Relaxed structures from a DFT study of Si substituting for Ti at the coincidence interface of C54 TiSi2(001) with Ti-terminated TiN(111)

They can include metastable forms and reference structures, such as a clean host or a free molecule. Learned potentials proposed many of the starting structures, and made any amorphous part.

A slab (N57Si85Ti117, net moment 9.8 μB), relaxed in r2SCAN with the first 59 atoms held:
259
Lattice="11.873 4.1324 0 2.3153 12.3972 0 0 0 33.44" pbc="T T F"
N 5.993 2.881 12.629
N 10.833 10.036 12.637
N 9.554 12.662 12.638
N 11.152 15.067 12.637
N 1.489 0.721 12.671
N 3.136 3.07 12.661
N 10.489 5.062 12.72
N 7.623 5.269 12.656
N 4.684 5.479 12.679
N 1.853 5.725 12.714
N 12.097 7.457 12.729
N 9.222 7.666 12.7
N 6.315 7.886 12.724
N 3.45 8.088 12.681
N 7.937 10.29 12.687
N 5.061 10.464 12.736
N 2.166 10.709 12.698
N 12.441 12.46 12.67
N 6.671 12.865 12.661
Ti 6.109 4.567 13.722
Ti 10.93 11.698 13.731
Ti 4.564 2.109 13.843
Ti 7.717 6.919 13.849
Ti 9.324 9.356 13.83
Ti 5.141 12.143 13.834
Ti 1.655 2.391 13.873
Ti 8.968 4.285 13.901
Ti 3.227 4.673 13.916
Ti 4.81 7.104 13.888
Ti 1.941 7.447 13.91
Ti 12.232 9.164 13.885
Ti 3.497 9.743 13.884
Ti 8.077 11.992 13.892
Ti 2.341 12.381 13.874
Ti 12.467 14.15 13.855
Ti 9.672 14.332 13.866
Ti 10.572 6.721 13.986
Ti 6.492 9.552 13.988
Si 6.182 6.657 16.047
Si 10.833 9.557 16.049
Si 13.532 13.508 16.039
Si 8.488 13.602 16.032
Si 1.203 1.204 16.094
Si 3.486 2.709 16.054
Si 8.522 5.519 16.061
Si 8.543 10.79 16.062
Si 3.856 11.013 16.078
Si 10.798 15.091 16.07
Ti 6.071 3.892 16.218
Si 3.765 5.577 16.19
Si 1.316 6.602 16.196
Ti 10.915 12.4 16.217
Ti 1.279 3.96 16.28
Ti 10.782 3.991 16.3
Ti 3.899 8.213 16.301
Ti 8.494 8.15 16.286
Ti 6.212 12.269 16.264
Si 6.184 9.599 16.443
Si 10.831 6.714 16.457
Ti 4.488 2.155 6.504
Ti 1.608 2.373 6.51
Ti 8.991 4.333 6.506
Ti 6.106 4.551 6.503
Ti 3.222 4.767 6.507
Ti 10.603 6.722 6.513
Ti 7.722 6.941 6.51
Ti 4.84 7.161 6.512
Ti 1.958 7.377 6.51
Ti 12.215 9.114 6.511
Ti 9.335 9.328 6.511
Ti 6.455 9.548 6.514
Ti 3.575 9.77 6.515
Ti 10.95 11.723 6.502
Ti 8.069 11.939 6.505
Ti 5.189 12.158 6.512
Ti 2.312 12.38 6.511
Ti 12.569 14.119 6.505
Ti 9.687 14.336 6.499
N 2.988 1.429 7.669
N 7.487 3.607 7.662
N 4.602 3.824 7.662
N 1.723 4.041 7.671
N 11.983 5.781 7.675
N 9.105 5.998 7.674
N 6.219 6.217 7.67
N 3.337 6.436 7.67
N 10.717 8.386 7.674
N 7.835 8.604 7.674
N 4.955 8.823 7.676
N 2.077 9.044 7.672
N 12.332 10.782 7.669
N 9.449 10.995 7.667
N 6.569 11.213 7.671
N 3.691 11.435 7.677
N 11.066 13.393 7.661
N 8.183 13.608 7.662
N 12.685 15.787 7.67
Ti 1.488 0.704 8.904
Ti 5.984 2.88 8.884
Ti 3.102 3.097 8.897
Ti 10.485 5.057 8.91
Ti 7.602 5.276 8.893
Ti 4.717 5.49 8.892
Ti 1.841 5.707 8.904
Ti 12.099 7.447 8.909
Ti 9.216 7.665 8.908
Ti 6.334 7.882 8.91
Ti 3.455 8.1 8.91
Ti 10.832 10.054 8.895
Ti 7.947 10.27 8.903
Ti 5.069 10.488 8.909
Ti 2.19 10.711 8.903
Ti 12.447 12.45 8.89
Ti 9.564 12.664 8.885
Ti 6.682 12.879 8.895
Ti 11.183 15.062 8.893
N 4.486 2.15 10.164
N 1.604 2.374 10.187
N 8.989 4.336 10.173
N 6.1 4.553 10.16
N 3.214 4.766 10.177
N 10.604 6.72 10.19
N 7.723 6.94 10.186
N 4.831 7.16 10.185
N 1.955 7.378 10.178
N 12.216 9.111 10.184
N 9.33 9.321 10.183
N 6.448 9.542 10.194
N 3.571 9.765 10.191
N 10.947 11.72 10.165
N 8.058 11.936 10.171
N 5.184 12.152 10.183
N 12.565 14.125 10.172
N 9.678 14.332 10.156
N 14.18 16.515 10.19
Ti 7.493 3.609 11.425
Ti 4.593 3.827 11.432
Ti 6.208 6.224 11.443
Ti 12.336 10.777 11.443
Ti 9.438 10.984 11.431
Ti 11.062 13.397 11.428
Ti 8.186 13.605 11.437
Ti 2.983 1.428 11.451
Ti 1.724 4.044 11.482
Ti 11.985 5.787 11.489
Ti 9.107 5.997 11.475
Ti 3.337 6.426 11.472
Ti 10.722 8.379 11.472
Ti 7.82 8.6 11.484
Ti 4.952 8.828 11.498
Ti 2.057 9.044 11.458
Ti 6.563 11.204 11.478
Ti 3.681 11.436 11.461
Ti 12.684 15.79 11.473
Ti 4.927 1.935 18.236
Ti 12.068 14.344 18.238
Si 7.368 3.339 18.303
Si 2.588 3.352 18.33
Si 4.872 4.685 18.305
Ti 7.313 6.073 18.325
Si 2.54 8.798 18.332
Ti 9.694 10.21 18.32
Si 2.579 11.588 18.32
Si 12.122 11.607 18.31
Si 9.617 12.949 18.298
Si 4.851 12.956 18.305
Si 9.641 4.725 18.388
Ti 2.56 6.075 18.374
Ti 12.091 6.053 18.416
Si 4.994 7.458 18.403
Si 9.688 7.472 18.432
Si 7.313 8.816 18.431
Si 12.012 8.819 18.392
Ti 4.901 10.23 18.408
Si 7.358 11.556 18.372
Si 4.994 3.316 20.428
Si 11.992 12.966 20.439
Si 0.164 0.517 20.5
Ti 2.581 1.939 20.47
Si 2.534 4.681 20.466
Si 7.269 4.661 20.479
Ti 4.946 6.047 20.489
Ti 9.678 6.071 20.535
Si 7.351 7.447 20.522
Si 2.587 7.47 20.471
Si 12.081 7.474 20.497
Si 4.904 8.81 20.504
Si 9.653 8.835 20.519
Ti 2.546 10.204 20.471
Ti 7.304 10.215 20.543
Ti 12.046 10.238 20.492
Si 4.961 11.631 20.506
Si 9.724 11.625 20.476
Si 7.24 12.956 20.456
Ti 9.659 14.337 20.471
Si 12.063 15.718 20.461
Si 1.363 2.606 22.573
Si 6.115 2.66 22.594
Ti 3.759 4.004 22.569
Ti 8.52 4.001 22.61
Si 1.404 5.4 22.557
Si 6.183 5.407 22.648
Si 10.925 5.384 22.609
Si 3.72 6.765 22.567
Ti 6.121 8.15 22.62
Ti 10.884 8.141 22.63
Si 3.767 9.552 22.598
Ti 3.708 12.264 22.623
Ti 8.47 12.27 22.6
Ti 13.238 12.29 22.58
Si 6.127 13.648 22.624
Si 10.873 13.632 22.646
Si 13.177 14.999 22.593
Si 8.457 6.746 22.704
Si 8.524 9.482 22.657
Si 6.07 10.906 22.673
Si 10.814 10.904 22.658
Si 1.405 1.278 24.734
Si 3.687 2.668 24.695
Ti 1.381 4.017 24.66
Ti 10.908 4 24.747
Si 3.806 5.403 24.688
Si 1.366 6.739 24.678
Ti 3.725 8.128 24.708
Si 6.006 9.51 24.741
Si 8.533 10.845 24.7
Si 8.405 13.705 24.653
Si 10.96 15.018 24.72
Ti 6.148 4.002 24.829
Si 8.663 5.342 24.788
Si 10.829 6.721 24.755
Si 5.978 6.813 24.752
Si 10.95 9.498 24.767
Si 3.661 10.911 24.768
Si 13.282 13.616 24.756
Ti 8.496 8.167 24.905
Ti 6.154 12.271 24.879
Ti 10.783 12.287 24.919
Si 7.277 6.068 26.546
Si 9.642 14.52 26.632
Si 7.272 9.959 26.692
Ti 4.817 2.03 26.804
Si 2.524 3.347 26.835
Si 4.727 4.689 26.84
Ti 2.599 6.043 26.82
Si 8.331 12.26 26.817
Si 4.742 13.017 26.841
Ti 12.094 6.109 26.888
Si 10.015 7.537 26.921
Si 2.539 8.713 26.908
Si 12.188 8.809 26.898
Ti 4.77 10.183 26.905
Ti 9.825 10.2 26.895
Si 12.306 11.47 26.851
Ti 12.164 14.325 26.913
Si 2.611 11.698 26.95
Si 4.708 7.62 27.073
Si 10.019 4.498 27.169
Si 10.557 12.525 27.885

A slab (N57Si84Ti118, net moment 9.8 μB), relaxed in r2SCAN with the first 59 atoms held:
259
Lattice="11.873 4.1324 0 2.3153 12.3972 0 0 0 33.44" pbc="T T F"
N 5.993 2.881 12.629
N 10.833 10.036 12.637
N 9.554 12.662 12.638
N 11.152 15.067 12.637
N 1.489 0.721 12.671
N 3.136 3.07 12.661
N 10.489 5.062 12.72
N 7.623 5.269 12.656
N 4.684 5.479 12.679
N 1.853 5.725 12.714
N 12.097 7.457 12.729
N 9.222 7.666 12.7
N 6.315 7.886 12.724
N 3.45 8.088 12.681
N 7.937 10.29 12.687
N 5.061 10.464 12.736
N 2.166 10.709 12.698
N 12.441 12.46 12.67
N 6.671 12.865 12.661
Ti 6.109 4.567 13.722
Ti 10.93 11.698 13.731
Ti 4.564 2.109 13.843
Ti 7.717 6.919 13.849
Ti 9.324 9.356 13.83
Ti 5.141 12.143 13.834
Ti 1.655 2.391 13.873
Ti 8.968 4.285 13.901
Ti 3.227 4.673 13.916
Ti 4.81 7.104 13.888
Ti 1.941 7.447 13.91
Ti 12.232 9.164 13.885
Ti 3.497 9.743 13.884
Ti 8.077 11.992 13.892
Ti 2.341 12.381 13.874
Ti 12.467 14.15 13.855
Ti 9.672 14.332 13.866
Ti 10.572 6.721 13.986
Ti 6.492 9.552 13.988
Si 6.182 6.657 16.047
Si 10.833 9.557 16.049
Si 13.532 13.508 16.039
Si 8.488 13.602 16.032
Si 1.203 1.204 16.094
Si 3.486 2.709 16.054
Si 8.522 5.519 16.061
Si 8.543 10.79 16.062
Si 3.856 11.013 16.078
Si 10.798 15.091 16.07
Ti 6.071 3.892 16.218
Si 3.765 5.577 16.19
Si 1.316 6.602 16.196
Ti 10.915 12.4 16.217
Ti 1.279 3.96 16.28
Ti 10.782 3.991 16.3
Ti 3.899 8.213 16.301
Ti 8.494 8.15 16.286
Ti 6.212 12.269 16.264
Si 6.184 9.599 16.443
Si 10.831 6.714 16.457
Ti 4.488 2.155 6.504
Ti 1.608 2.373 6.51
Ti 8.991 4.333 6.506
Ti 6.106 4.551 6.503
Ti 3.222 4.767 6.507
Ti 10.603 6.722 6.513
Ti 7.723 6.941 6.51
Ti 4.84 7.161 6.512
Ti 1.958 7.377 6.51
Ti 12.215 9.114 6.511
Ti 9.335 9.328 6.511
Ti 6.455 9.549 6.514
Ti 3.575 9.77 6.515
Ti 10.951 11.723 6.502
Ti 8.069 11.939 6.505
Ti 5.189 12.158 6.512
Ti 2.312 12.38 6.511
Ti 12.569 14.12 6.505
Ti 9.687 14.336 6.499
N 2.988 1.429 7.669
N 7.487 3.607 7.662
N 4.603 3.824 7.662
N 1.723 4.041 7.671
N 11.983 5.781 7.675
N 9.105 5.998 7.674
N 6.219 6.217 7.67
N 3.337 6.436 7.67
N 10.717 8.386 7.674
N 7.835 8.604 7.674
N 4.955 8.823 7.676
N 2.077 9.044 7.672
N 12.332 10.782 7.669
N 9.449 10.995 7.667
N 6.569 11.213 7.671
N 3.691 11.435 7.677
N 11.066 13.393 7.661
N 8.183 13.608 7.662
N 12.685 15.787 7.67
Ti 1.488 0.704 8.904
Ti 5.985 2.88 8.884
Ti 3.102 3.097 8.897
Ti 10.485 5.057 8.91
Ti 7.602 5.276 8.893
Ti 4.717 5.49 8.892
Ti 1.841 5.707 8.904
Ti 12.099 7.447 8.909
Ti 9.216 7.665 8.908
Ti 6.334 7.882 8.91
Ti 3.455 8.1 8.91
Ti 10.832 10.054 8.895
Ti 7.947 10.27 8.903
Ti 5.069 10.488 8.909
Ti 2.19 10.711 8.903
Ti 12.447 12.45 8.89
Ti 9.565 12.664 8.885
Ti 6.682 12.879 8.895
Ti 11.184 15.062 8.893
N 4.486 2.15 10.164
N 1.604 2.374 10.187
N 8.989 4.336 10.173
N 6.1 4.553 10.16
N 3.214 4.766 10.177
N 10.604 6.72 10.19
N 7.723 6.94 10.186
N 4.831 7.161 10.185
N 1.955 7.378 10.178
N 12.216 9.111 10.184
N 9.331 9.321 10.183
N 6.448 9.542 10.194
N 3.571 9.765 10.191
N 10.947 11.72 10.165
N 8.058 11.936 10.171
N 5.184 12.152 10.183
N 12.565 14.125 10.172
N 9.678 14.332 10.156
N 14.18 16.515 10.19
Ti 7.493 3.609 11.425
Ti 4.593 3.827 11.432
Ti 6.208 6.224 11.443
Ti 12.336 10.777 11.443
Ti 9.438 10.984 11.431
Ti 11.062 13.397 11.428
Ti 8.186 13.605 11.437
Ti 2.983 1.428 11.451
Ti 1.724 4.044 11.482
Ti 11.985 5.787 11.489
Ti 9.107 5.997 11.475
Ti 3.337 6.426 11.472
Ti 10.722 8.378 11.472
Ti 7.82 8.6 11.484
Ti 4.952 8.828 11.498
Ti 2.057 9.044 11.457
Ti 6.563 11.204 11.478
Ti 3.681 11.436 11.461
Ti 12.684 15.79 11.473
Ti 4.927 1.935 18.235
Ti 12.069 14.345 18.243
Si 7.368 3.34 18.301
Si 2.588 3.35 18.331
Si 4.873 4.686 18.304
Ti 7.312 6.073 18.324
Si 2.542 8.799 18.337
Ti 9.696 10.212 18.317
Si 2.58 11.59 18.325
Si 12.125 11.609 18.31
Si 9.618 12.95 18.296
Si 4.851 12.956 18.306
Si 9.639 4.721 18.391
Ti 2.56 6.076 18.376
Ti 12.09 6.053 18.419
Si 4.995 7.458 18.402
Si 9.688 7.47 18.432
Si 7.314 8.816 18.428
Si 12.013 8.819 18.392
Ti 4.903 10.23 18.409
Si 7.36 11.557 18.368
Si 4.997 3.315 20.423
Si 11.993 12.966 20.448
Si 0.163 0.521 20.509
Ti 2.583 1.938 20.471
Si 2.538 4.681 20.466
Si 7.273 4.662 20.48
Ti 4.947 6.048 20.491
Ti 9.684 6.069 20.541
Si 7.348 7.447 20.519
Si 2.587 7.47 20.478
Si 12.085 7.473 20.497
Si 4.908 8.808 20.503
Si 9.655 8.839 20.512
Ti 2.544 10.207 20.481
Ti 7.304 10.22 20.532
Ti 12.048 10.239 20.491
Si 4.961 11.631 20.507
Si 9.728 11.628 20.472
Si 7.242 12.954 20.453
Ti 9.662 14.335 20.464
Si 12.066 15.718 20.47
Si 1.361 2.602 22.572
Si 6.119 2.653 22.578
Ti 3.764 3.997 22.566
Ti 8.515 4.012 22.616
Si 1.407 5.398 22.555
Si 6.175 5.404 22.643
Si 10.92 5.375 22.634
Si 3.726 6.76 22.575
Ti 6.12 8.143 22.624
Ti 10.884 8.15 22.62
Si 3.77 9.543 22.591
Si 8.526 9.497 22.635
Ti 3.715 12.265 22.628
Ti 8.473 12.271 22.597
Ti 13.239 12.293 22.592
Si 6.13 13.649 22.629
Si 10.877 13.643 22.646
Si 13.174 15.006 22.621
Si 8.466 6.765 22.672
Si 6.079 10.904 22.667
Si 10.817 10.909 22.663
Si 1.419 1.269 24.733
Si 3.675 2.667 24.706
Ti 1.385 4.011 24.661
Si 3.785 5.389 24.682
Si 1.363 6.728 24.678
Si 10.857 6.753 24.737
Ti 3.728 8.127 24.702
Si 6.025 9.498 24.725
Si 3.712 10.884 24.743
Si 8.556 10.851 24.699
Si 8.397 13.707 24.654
Si 10.951 15.046 24.716
Ti 6.143 3.988 24.796
Ti 10.9 4.007 24.813
Si 8.512 5.388 24.8
Si 6.086 6.792 24.794
Si 10.968 9.502 24.769
Si 13.281 13.609 24.777
Ti 8.494 8.175 24.857
Ti 6.164 12.265 24.878
Ti 10.787 12.301 24.927
Si 9.64 14.55 26.627
Si 7.312 9.944 26.674
Ti 4.809 2.067 26.814
Si 4.895 4.872 26.787
Ti 2.581 6.014 26.814
Ti 12.04 6.011 26.846
Si 8.353 12.276 26.794
Si 2.468 3.342 26.866
Si 9.446 4.688 26.93
Ti 7.308 6.21 26.882
Si 9.831 7.337 26.858
Si 4.902 7.47 26.913
Si 2.582 8.7 26.903
Si 12.157 8.681 26.905
Ti 4.813 10.115 26.9
Ti 9.868 10.189 26.905
Si 12.328 11.499 26.85
Si 2.709 11.577 26.858
Si 4.756 13.02 26.854
Ti 12.166 14.371 26.912
Si 10.568 12.557 27.867

A slab (N57Si85Ti117, net moment 8.1 μB), relaxed in r2SCAN with the first 59 atoms held:
259
Lattice="11.873 4.1324 0 2.3153 12.3972 0 0 0 33.44" pbc="T T F"
N 5.993 2.881 12.629
N 10.833 10.036 12.637
N 9.554 12.662 12.638
N 11.152 15.067 12.637
N 1.489 0.721 12.671
N 3.136 3.07 12.661
N 10.489 5.062 12.72
N 7.623 5.269 12.656
N 4.684 5.479 12.679
N 1.853 5.725 12.714
N 12.097 7.457 12.729
N 9.222 7.666 12.7
N 6.315 7.886 12.724
N 3.45 8.088 12.681
N 7.937 10.29 12.687
N 5.061 10.464 12.736
N 2.166 10.709 12.698
N 12.441 12.46 12.67
N 6.671 12.865 12.661
Ti 6.109 4.567 13.722
Ti 10.93 11.698 13.731
Ti 4.564 2.109 13.843
Ti 7.717 6.919 13.849
Ti 9.324 9.356 13.83
Ti 5.141 12.143 13.834
Ti 1.655 2.391 13.873
Ti 8.968 4.285 13.901
Ti 3.227 4.673 13.916
Ti 4.81 7.104 13.888
Ti 1.941 7.447 13.91
Ti 12.232 9.164 13.885
Ti 3.497 9.743 13.884
Ti 8.077 11.992 13.892
Ti 2.341 12.381 13.874
Ti 12.467 14.15 13.855
Ti 9.672 14.332 13.866
Ti 10.572 6.721 13.986
Ti 6.492 9.552 13.988
Si 6.182 6.657 16.047
Si 10.833 9.557 16.049
Si 13.532 13.508 16.039
Si 8.488 13.602 16.032
Si 1.203 1.204 16.094
Si 3.486 2.709 16.054
Si 8.522 5.519 16.061
Si 8.543 10.79 16.062
Si 3.856 11.013 16.078
Si 10.798 15.091 16.07
Ti 6.071 3.892 16.218
Si 3.765 5.577 16.19
Si 1.316 6.602 16.196
Ti 10.915 12.4 16.217
Ti 1.279 3.96 16.28
Ti 10.782 3.991 16.3
Ti 3.899 8.213 16.301
Ti 8.494 8.15 16.286
Ti 6.212 12.269 16.264
Si 6.184 9.599 16.443
Si 10.831 6.714 16.457
Si 12.669 15.776 4.572
Ti 4.49 2.156 6.502
Ti 1.615 2.371 6.51
Ti 9.011 4.322 6.52
Ti 6.104 4.558 6.502
Ti 3.222 4.768 6.501
Ti 10.601 6.707 6.501
Ti 7.715 6.942 6.511
Ti 4.838 7.162 6.511
Ti 1.953 7.371 6.51
Ti 12.215 9.111 6.509
Ti 9.335 9.329 6.504
Ti 6.455 9.548 6.508
Ti 3.562 9.779 6.503
Ti 10.954 11.716 6.502
Ti 8.069 11.939 6.498
Ti 5.192 12.164 6.512
Ti 12.571 14.143 6.519
Ti 9.702 14.343 6.485
Ti 14.161 16.5 6.519
N 2.99 1.43 7.671
N 7.48 3.605 7.661
N 4.604 3.825 7.661
N 1.723 4.04 7.669
N 11.984 5.788 7.674
N 9.104 6.007 7.675
N 6.218 6.218 7.673
N 3.336 6.437 7.669
N 10.717 8.382 7.665
N 7.834 8.603 7.671
N 4.951 8.826 7.667
N 2.084 9.039 7.673
N 12.332 10.78 7.672
N 9.45 10.995 7.663
N 6.569 11.215 7.668
N 3.698 11.431 7.676
N 11.059 13.388 7.661
N 8.187 13.61 7.652
N 12.686 15.788 7.74
Ti 1.484 0.702 8.9
Ti 5.984 2.879 8.879
Ti 3.102 3.096 8.897
Ti 10.486 5.071 8.92
Ti 7.606 5.274 8.89
Ti 4.718 5.49 8.892
Ti 1.841 5.707 8.904
Ti 12.099 7.448 8.905
Ti 9.217 7.666 8.904
Ti 6.334 7.883 8.908
Ti 3.457 8.099 8.906
Ti 10.832 10.054 8.892
Ti 7.947 10.27 8.901
Ti 5.07 10.486 8.904
Ti 2.202 10.703 8.913
Ti 12.447 12.455 8.887
Ti 9.563 12.664 8.88
Ti 6.683 12.879 8.892
Ti 11.171 15.056 8.902
N 4.485 2.15 10.164
N 1.604 2.375 10.186
N 8.988 4.337 10.177
N 6.099 4.552 10.159
N 3.214 4.766 10.177
N 10.604 6.724 10.193
N 7.722 6.941 10.185
N 4.832 7.16 10.185
N 1.956 7.378 10.178
N 12.216 9.111 10.184
N 9.33 9.322 10.182
N 6.449 9.542 10.194
N 3.574 9.764 10.194
N 10.946 11.719 10.164
N 8.058 11.936 10.17
N 5.185 12.152 10.181
N 12.565 14.123 10.176
N 9.675 14.33 10.159
N 14.181 16.516 10.194
Ti 2.983 1.427 11.449
Ti 7.492 3.609 11.427
Ti 4.593 3.826 11.431
Ti 6.208 6.224 11.441
Ti 12.336 10.777 11.442
Ti 9.437 10.984 11.43
Ti 11.062 13.395 11.43
Ti 8.186 13.604 11.436
Ti 1.724 4.045 11.482
Ti 11.986 5.788 11.49
Ti 9.105 5.998 11.476
Ti 3.338 6.426 11.472
Ti 10.723 8.379 11.471
Ti 7.82 8.6 11.483
Ti 4.953 8.828 11.497
Ti 2.057 9.042 11.459
Ti 6.563 11.204 11.477
Ti 3.683 11.436 11.462
Ti 12.684 15.79 11.473
Ti 4.928 1.937 18.234
Ti 12.068 14.343 18.244
Si 7.367 3.336 18.296
Si 2.588 3.353 18.335
Si 4.874 4.683 18.304
Ti 7.311 6.071 18.32
Si 2.54 8.802 18.343
Ti 9.697 10.21 18.314
Si 2.577 11.588 18.33
Si 12.126 11.613 18.316
Si 9.621 12.948 18.294
Si 4.853 12.961 18.302
Si 9.637 4.71 18.394
Ti 2.562 6.079 18.389
Ti 12.088 6.051 18.424
Si 4.996 7.466 18.399
Si 9.684 7.47 18.428
Si 7.319 8.815 18.421
Si 12.013 8.816 18.393
Ti 4.903 10.231 18.407
Si 7.358 11.558 18.36
Si 4.997 3.315 20.43
Si 7.244 12.956 20.446
Si 0.155 0.518 20.517
Ti 2.58 1.939 20.473
Si 2.541 4.678 20.485
Si 7.288 4.653 20.473
Ti 4.936 6.052 20.477
Ti 9.692 6.066 20.528
Si 7.332 7.447 20.499
Si 2.578 7.48 20.504
Si 12.088 7.474 20.503
Si 4.898 8.812 20.503
Si 9.659 8.843 20.503
Ti 2.539 10.212 20.492
Ti 7.3 10.223 20.516
Ti 12.059 10.232 20.491
Si 4.955 11.634 20.507
Si 9.733 11.625 20.463
Si 11.997 12.967 20.474
Ti 9.666 14.332 20.453
Si 12.073 15.715 20.487
Si 1.358 2.608 22.59
Si 6.128 2.609 22.564
Ti 3.774 3.997 22.594
Ti 8.503 3.98 22.643
Si 1.4 5.38 22.585
Si 6.167 5.406 22.582
Si 3.723 6.748 22.587
Si 8.479 6.77 22.61
Ti 6.118 8.148 22.62
Ti 10.876 8.143 22.619
Si 3.75 9.539 22.602
Si 8.526 9.54 22.603
Si 6.06 10.896 22.636
Si 10.841 10.903 22.628
Ti 3.707 12.268 22.635
Ti 8.486 12.281 22.595
Ti 13.245 12.307 22.647
Si 6.132 13.653 22.612
Si 10.915 5.381 22.652
Si 10.908 13.685 22.651
Si 13.156 14.999 22.671
Si 1.385 1.28 24.731
Si 3.712 2.627 24.74
Ti 1.381 3.985 24.714
Ti 6.136 4.004 24.687
Si 3.811 5.39 24.739
Si 8.444 5.436 24.717
Si 1.441 6.711 24.706
Ti 3.748 8.139 24.704
Ti 8.501 8.171 24.73
Si 3.732 10.853 24.727
Si 8.492 10.884 24.719
Si 8.467 13.693 24.698
Ti 10.903 4.032 24.845
Si 6.07 6.753 24.755
Si 10.805 6.763 24.761
Si 6.169 9.527 24.764
Si 10.947 9.524 24.75
Ti 6.097 12.278 24.814
Ti 10.851 12.252 24.829
Si 13.15 13.675 24.975
Si 10.914 15.002 24.967
Si 9.44 4.86 26.811
Ti 9.785 10.275 26.839
Si 12.312 11.418 26.801
Si 2.774 11.486 26.843
Si 9.422 13.071 26.819
Ti 4.892 1.904 26.851
Si 2.556 3.342 26.895
Si 7.212 3.4 26.936
Si 4.957 4.618 26.857
Ti 2.632 6.03 26.898
Ti 11.974 6.019 26.854
Ti 7.252 6.119 26.909
Si 4.925 7.526 26.871
Si 9.678 7.551 26.916
Si 2.662 8.746 26.944
Si 12.085 8.736 26.91
Si 7.327 8.815 26.91
Ti 4.986 10.245 26.873
Si 7.466 11.459 26.862
Si 4.731 13.095 26.866
